Relaxed surfaces of Nb3B4 (Immm)

Miller indices refer to the conventional cell with roughly a = 3.1 Å, b = 3.3 Å, c = 14.1 Å. A slab's termination, or an adsorbate's site, needn't be the most stable one. Unless it was free, the lattice is the bulk crystal's, which may come from another functional.

A (001) slab (8 B and 6 Nb atoms), relaxed in r2SCAN:
14
Lattice="3.1454 0 0 0 3.3022 0 0 0 27.0422" pbc="T T F"
Nb 1.573 0 7.451
B 0 1.651 8.146
B 1.573 1.651 9.058
Nb 0 0 9.998
B 1.573 1.651 10.903
B 0 1.651 11.858
Nb 1.573 0 12.606
Nb 0 1.651 14.436
B 1.573 0 15.184
B 0 0 16.139
Nb 1.573 1.651 17.045
B 0 0 17.985
B 1.573 0 18.896
Nb 0 1.651 19.591

A (001) slab with H added as an adsorbate (32 B, 1 H and 24 Nb atoms), relaxed in r2SCAN with the first 40 atoms held:
57
Lattice="0 6.6044 0 -6.2907 -3.3022 0 0 0 27.0422" pbc="T T F"
Nb -4.718 0 6.201
Nb -1.573 0 6.201
Nb -4.718 3.302 6.201
Nb -1.573 3.302 6.201
B -3.145 -1.651 6.896
B -3.145 1.651 6.896
B 0 1.651 6.896
B 0 4.953 6.896
B -4.718 -1.651 7.808
B -4.718 1.651 7.808
B -1.573 1.651 7.808
B -1.573 4.953 7.808
Nb -3.145 0 8.748
Nb 0 0 8.748
Nb -3.145 3.302 8.748
Nb 0 3.302 8.748
B -4.718 -1.651 9.653
B -4.718 1.651 9.653
B -1.573 1.651 9.653
B -1.573 4.953 9.653
B -3.145 -1.651 10.608
B -3.145 1.651 10.608
B 0 1.651 10.608
B 0 4.953 10.608
Nb -4.718 0 11.356
Nb -1.573 0 11.356
Nb -4.718 3.302 11.356
Nb -1.573 3.302 11.356
Nb -3.145 -1.651 13.186
Nb -3.145 1.651 13.186
Nb 0 1.651 13.186
Nb 0 4.953 13.186
B -4.718 0 13.934
B -1.573 0 13.934
B -4.718 3.302 13.934
B -1.573 3.302 13.934
B -3.145 0 14.889
B 0 0 14.889
B -3.145 3.302 14.889
B 0 3.302 14.889
Nb -4.718 -1.651 15.78
Nb -4.718 1.651 15.786
Nb -1.575 1.651 15.798
Nb -1.57 4.953 15.798
B -3.137 -0.009 16.738
B -0.008 0.009 16.738
B -3.137 3.311 16.738
B -0.008 3.293 16.738
B -4.718 0.039 17.595
B -4.718 3.264 17.595
B -1.572 0 17.675
B -1.572 3.302 17.675
Nb -6.279 1.651 18.331
Nb -3.157 1.651 18.331
Nb -6.184 -1.651 18.394
Nb -3.252 -1.651 18.394
H -4.718 -1.651 19.711

A (001) slab with H added as an adsorbate (32 B, 1 H and 24 Nb atoms), relaxed in r2SCAN with the first 40 atoms held:
57
Lattice="0 6.6044 0 -6.2907 -3.3022 0 0 0 27.0422" pbc="T T F"
Nb -4.718 0 6.201
Nb -1.573 0 6.201
Nb -4.718 3.302 6.201
Nb -1.573 3.302 6.201
B -3.145 -1.651 6.896
B -3.145 1.651 6.896
B 0 1.651 6.896
B 0 4.953 6.896
B -4.718 -1.651 7.808
B -4.718 1.651 7.808
B -1.573 1.651 7.808
B -1.573 4.953 7.808
Nb -3.145 0 8.748
Nb 0 0 8.748
Nb -3.145 3.302 8.748
Nb 0 3.302 8.748
B -4.718 -1.651 9.653
B -4.718 1.651 9.653
B -1.573 1.651 9.653
B -1.573 4.953 9.653
B -3.145 -1.651 10.608
B -3.145 1.651 10.608
B 0 1.651 10.608
B 0 4.953 10.608
Nb -4.718 0 11.356
Nb -1.573 0 11.356
Nb -4.718 3.302 11.356
Nb -1.573 3.302 11.356
Nb -3.145 -1.651 13.186
Nb -3.145 1.651 13.186
Nb 0 1.651 13.186
Nb 0 4.953 13.186
B -4.718 0 13.934
B -1.573 0 13.934
B -4.718 3.302 13.934
B -1.573 3.302 13.934
B -3.145 0 14.889
B 0 0 14.889
B -3.145 3.302 14.889
B 0 3.302 14.889
Nb -4.716 -1.651 15.789
Nb -4.72 1.651 15.794
Nb -1.575 1.651 15.789
Nb -1.571 4.953 15.794
B -3.145 0 16.725
B -3.145 3.302 16.725
B 0 3.305 16.742
B 0 6.602 16.742
B -4.725 0.001 17.639
B -1.565 -0.001 17.639
B -4.725 3.301 17.639
B -1.565 3.303 17.639
Nb -3.155 -1.651 18.314
Nb -3.135 1.651 18.314
Nb 0 1.651 18.429
Nb 0 4.953 18.36
H 0 1.651 20.278

A (001) slab (32 B and 24 Nb atoms), relaxed in HSE06+D4 with the first 40 atoms held:
56
Lattice="0 6.6044 0 -6.2907 -3.3022 0 0 0 27.0422" pbc="T T F"
Nb -4.718 0 6.201
Nb -1.573 0 6.201
Nb -4.718 3.302 6.201
Nb -1.573 3.302 6.201
B -3.145 -1.651 6.896
B -3.145 1.651 6.896
B 0 1.651 6.896
B 0 4.953 6.896
B -4.718 -1.651 7.808
B -4.718 1.651 7.808
B -1.573 1.651 7.808
B -1.573 4.953 7.808
Nb -3.145 0 8.748
Nb 0 0 8.748
Nb -3.145 3.302 8.748
Nb 0 3.302 8.748
B -4.718 -1.651 9.653
B -4.718 1.651 9.653
B -1.573 1.651 9.653
B -1.573 4.953 9.653
B -3.145 -1.651 10.608
B -3.145 1.651 10.608
B 0 1.651 10.608
B 0 4.953 10.608
Nb -4.718 0 11.356
Nb -1.573 0 11.356
Nb -4.718 3.302 11.356
Nb -1.573 3.302 11.356
Nb -3.145 -1.651 13.186
Nb -3.145 1.651 13.186
Nb 0 1.651 13.186
Nb 0 4.953 13.186
B -4.718 0 13.934
B -1.573 0 13.934
B -4.718 3.302 13.934
B -1.573 3.302 13.934
B -3.145 0 14.889
B 0 0 14.889
B -3.145 3.302 14.889
B 0 3.302 14.889
Nb -4.718 -1.651 15.762
Nb -4.718 1.651 15.762
Nb -1.573 1.651 15.762
Nb -1.573 4.953 15.762
B -3.145 0 16.695
B 0 0 16.695
B -3.145 3.302 16.695
B 0 3.302 16.695
B -4.718 0 17.611
B -1.573 0 17.611
B -4.718 3.302 17.611
B -1.573 3.302 17.611
Nb -3.145 -1.651 18.264
Nb -3.145 1.651 18.264
Nb 0 1.651 18.264
Nb 0 4.953 18.264

A (001) slab with H added as an adsorbate (32 B, 1 H and 24 Nb atoms), relaxed in HSE06+D4 with the first 40 atoms held:
57
Lattice="0 6.6044 0 -6.2907 -3.3022 0 0 0 27.0422" pbc="T T F"
Nb -4.718 0 6.201
Nb -1.573 0 6.201
Nb -4.718 3.302 6.201
Nb -1.573 3.302 6.201
B -3.145 -1.651 6.896
B -3.145 1.651 6.896
B 0 1.651 6.896
B 0 4.953 6.896
B -4.718 -1.651 7.808
B -4.718 1.651 7.808
B -1.573 1.651 7.808
B -1.573 4.953 7.808
Nb -3.145 0 8.748
Nb 0 0 8.748
Nb -3.145 3.302 8.748
Nb 0 3.302 8.748
B -4.718 -1.651 9.653
B -4.718 1.651 9.653
B -1.573 1.651 9.653
B -1.573 4.953 9.653
B -3.145 -1.651 10.608
B -3.145 1.651 10.608
B 0 1.651 10.608
B 0 4.953 10.608
Nb -4.718 0 11.356
Nb -1.573 0 11.356
Nb -4.718 3.302 11.356
Nb -1.573 3.302 11.356
Nb -3.145 -1.651 13.186
Nb -3.145 1.651 13.186
Nb 0 1.651 13.186
Nb 0 4.953 13.186
B -4.718 0 13.934
B -1.573 0 13.934
B -4.718 3.302 13.934
B -1.573 3.302 13.934
B -3.145 0 14.889
B 0 0 14.889
B -3.145 3.302 14.889
B 0 3.302 14.889
Nb -4.718 -1.651 15.748
Nb -4.718 1.651 15.753
Nb -1.572 1.651 15.772
Nb -1.573 4.953 15.772
B -3.137 -0.011 16.696
B -0.008 0.011 16.696
B -3.137 3.314 16.696
B -0.008 3.291 16.696
B -4.718 0.039 17.556
B -1.572 0 17.643
B -4.718 3.263 17.556
B -1.572 3.302 17.643
Nb -6.175 -1.651 18.321
Nb -3.261 -1.651 18.321
Nb -6.273 1.651 18.257
Nb -3.162 1.651 18.257
H -4.718 -1.651 19.63
